Relaxed structures: Fm-3m CdO(100) on R-3c TeO3(10-11)

4 cells of CdO(100) on 2 of TeO3(10-11), with [001] along [1-210]; the film is strained by +3.8% and −2.9% in the plane and +0.1% along its normal. The learned potential PET-MAD placed the film on the substrate, for up to three pairs of terminations. DFT then relaxed up to 6 Å on each side of the interface, with the rest of the substrate held and the rest of the film rigid, and the same atoms of each slab alone.

The interface (40 Cd, 94 O and 18 Te atoms), relaxed in r2SCAN+rVV10:
152
Lattice="4.883 0 0 0 9.1396 0 0 0 56" pbc="T T F"
O 0.32 8.348 7.219
O 1.044 1.885 7.303
O 4.719 7.188 7.578
Te 0.057 0.927 8.47
Te 2.387 5.603 8.501
O 0.836 4.578 8.814
O 3.227 0.047 8.865
O 4.15 2.493 9.366
O 1.747 7.114 9.42
O 3.327 4.989 10.017
O 0.884 0.401 10.115
Te 0.007 3.897 10.478
Te 2.482 8.538 10.54
O 1.593 2.907 10.878
O 4.045 7.499 10.884
O 0.738 5.399 11.433
O 3.231 0.86 11.497
O 4.038 3.315 12.076
O 1.602 7.869 12.096
Te 2.45 2.299 12.53
Te 0.011 6.849 12.52
O 0.878 1.294 12.917
O 3.315 5.853 12.919
O 1.755 3.758 13.53
O 4.196 8.328 13.53
O 3.319 1.656 14.096
O 0.877 6.226 14.096
Te 0 0.656 14.536
Te 2.442 5.226 14.536
O 4.005 4.227 14.976
O 1.564 8.796 14.976
O 0.686 2.125 15.541
O 3.128 6.695 15.541
O 4.005 0.024 16.107
O 1.564 4.593 16.107
Te 0 3.594 16.547
Te 2.442 8.164 16.547
O 3.319 2.594 16.987
O 0.877 7.164 16.987
O 1.755 0.492 17.553
O 4.196 5.062 17.553
O 0.877 2.961 18.118
O 3.319 7.53 18.118
Te 2.442 1.961 18.558
Te 0 6.531 18.558
O 4.005 0.961 18.998
O 1.564 5.531 18.998
O 3.128 3.429 19.564
O 0.686 7.999 19.564
O 1.563 1.342 20.136
O 3.998 5.9 20.139
Te 0.006 0.328 20.581
Te 2.429 4.894 20.588
O 3.324 8.465 21.021
O 0.85 3.921 21.064
O 4.159 1.793 21.559
O 1.748 6.357 21.613
O 3.315 4.303 22.192
O 0.918 8.866 22.158
Te 4.83 3.232 22.624
Te 2.474 7.823 22.61
O 1.561 2.264 22.969
O 4.087 6.888 23.036
O 3.198 0.113 23.691
O 0.723 4.61 23.782
O 3.993 2.528 24.163
O 1.56 7.21 24.176
Te 2.257 1.564 24.57
Te 0.039 6.152 24.642
O 0.966 0.458 25.248
O 3.336 5.621 25.321
O 2.205 2.83 25.882
O 0.725 6.307 26.435
Cd 2.997 6.612 27.382
Cd 0.636 9.095 27.413
Cd 0.68 4.25 27.556
O 3.129 8.804 27.557
Cd 3.082 2.138 27.774
O 0.439 2.115 27.915
O 3.036 4.485 27.879
O 0.63 8.827 29.807
Cd 3.067 8.901 29.884
Cd 3.062 4.403 30.04
O 0.61 4.457 29.976
Cd 0.609 6.651 30.015
O 3.051 6.688 29.985
O 2.997 2.029 30.051
Cd 0.602 2.061 30.069
O 0.609 2.078 32.325
Cd 3.05 2.078 32.325
Cd 0.609 4.363 32.325
O 3.05 4.363 32.325
O 0.609 6.648 32.325
Cd 3.05 6.648 32.325
Cd 0.609 8.933 32.325
O 3.05 8.933 32.325
Cd 0.609 2.078 34.681
O 3.05 2.078 34.681
O 0.609 4.363 34.681
Cd 3.05 4.363 34.681
Cd 0.609 6.648 34.681
O 3.05 6.648 34.681
O 0.609 8.933 34.681
Cd 3.05 8.933 34.681
O 0.609 2.078 37.037
Cd 3.05 2.078 37.037
Cd 0.609 4.363 37.037
O 3.05 4.363 37.037
O 0.609 6.648 37.037
Cd 3.05 6.648 37.037
Cd 0.609 8.933 37.037
O 3.05 8.933 37.037
Cd 0.609 2.078 39.392
O 3.05 2.078 39.392
O 0.609 4.363 39.392
Cd 3.05 4.363 39.392
Cd 0.609 6.648 39.392
O 3.05 6.648 39.392
O 0.609 8.933 39.392
Cd 3.05 8.933 39.392
O 0.609 2.078 41.748
Cd 3.05 2.078 41.748
Cd 0.609 4.363 41.748
O 3.05 4.363 41.748
O 0.609 6.648 41.748
Cd 3.05 6.648 41.748
Cd 0.609 8.933 41.748
O 3.05 8.933 41.748
Cd 0.609 2.078 44.103
O 3.05 2.078 44.103
O 0.609 4.363 44.103
Cd 3.05 4.363 44.103
Cd 0.609 6.648 44.103
O 3.05 6.648 44.103
O 0.609 8.933 44.103
Cd 3.05 8.933 44.103
O 0.607 2.079 46.429
Cd 3.052 2.077 46.439
Cd 0.61 4.362 46.439
O 3.048 4.364 46.429
O 0.607 6.649 46.429
Cd 3.052 6.647 46.439
Cd 0.61 8.932 46.439
O 3.048 8.933 46.429
Cd 0.613 2.077 48.759
O 3.048 2.077 48.765
O 0.607 4.362 48.765
Cd 3.054 4.362 48.759
Cd 0.613 6.647 48.759
O 3.048 6.647 48.765
O 0.607 8.932 48.765
Cd 3.054 8.932 48.759

The strained slab of Fm-3m CdO(100) alone (40 Cd and 40 O atoms), relaxed in r2SCAN+rVV10:
80
Lattice="4.883 0 0 0 9.1396 0 0 0 34.56" pbc="T T F"
O 0.601 2.059 6.72
Cd 3.046 2.059 6.737
Cd 0.605 4.344 6.737
O 3.043 4.344 6.72
O 0.602 6.629 6.72
Cd 3.046 6.629 6.737
Cd 0.605 8.914 6.738
O 3.043 8.914 6.72
Cd 0.603 2.059 9.056
O 3.044 2.059 9.059
O 0.602 4.344 9.059
Cd 3.045 4.344 9.056
Cd 0.603 6.629 9.056
O 3.043 6.629 9.059
O 0.602 8.914 9.059
Cd 3.045 8.914 9.056
O 0.602 2.059 11.391
Cd 3.044 2.059 11.391
Cd 0.602 4.344 11.391
O 3.044 4.344 11.391
O 0.602 6.629 11.391
Cd 3.044 6.629 11.391
Cd 0.602 8.914 11.391
O 3.044 8.914 11.391
Cd 0.602 2.059 13.746
O 3.044 2.059 13.746
O 0.602 4.344 13.746
Cd 3.044 4.344 13.746
Cd 0.602 6.629 13.746
O 3.044 6.629 13.746
O 0.602 8.914 13.746
Cd 3.044 8.914 13.746
O 0.602 2.059 16.102
Cd 3.044 2.059 16.102
Cd 0.602 4.344 16.102
O 3.044 4.344 16.102
O 0.602 6.629 16.102
Cd 3.044 6.629 16.102
Cd 0.602 8.914 16.102
O 3.044 8.914 16.102
Cd 0.602 2.059 18.457
O 3.044 2.059 18.457
O 0.602 4.344 18.457
Cd 3.044 4.344 18.457
Cd 0.602 6.629 18.457
O 3.044 6.629 18.457
O 0.602 8.914 18.457
Cd 3.044 8.914 18.457
O 0.602 2.059 20.813
Cd 3.044 2.059 20.813
Cd 0.602 4.344 20.813
O 3.044 4.344 20.813
O 0.602 6.629 20.813
Cd 3.044 6.629 20.813
Cd 0.602 8.914 20.813
O 3.044 8.914 20.813
Cd 0.602 2.059 23.168
O 3.044 2.059 23.168
O 0.602 4.344 23.168
Cd 3.044 4.344 23.168
Cd 0.602 6.629 23.168
O 3.044 6.629 23.168
O 0.602 8.914 23.168
Cd 3.044 8.914 23.168
O 0.6 2.06 25.494
Cd 3.046 2.058 25.504
Cd 0.604 4.343 25.504
O 3.042 4.345 25.494
O 0.6 6.63 25.494
Cd 3.046 6.628 25.504
Cd 0.604 8.913 25.504
O 3.042 8.915 25.494
Cd 0.607 2.058 27.824
O 3.042 2.058 27.831
O 0.6 4.343 27.831
Cd 3.048 4.343 27.824
Cd 0.607 6.628 27.824
O 3.042 6.628 27.831
O 0.6 8.913 27.831
Cd 3.048 8.913 27.824
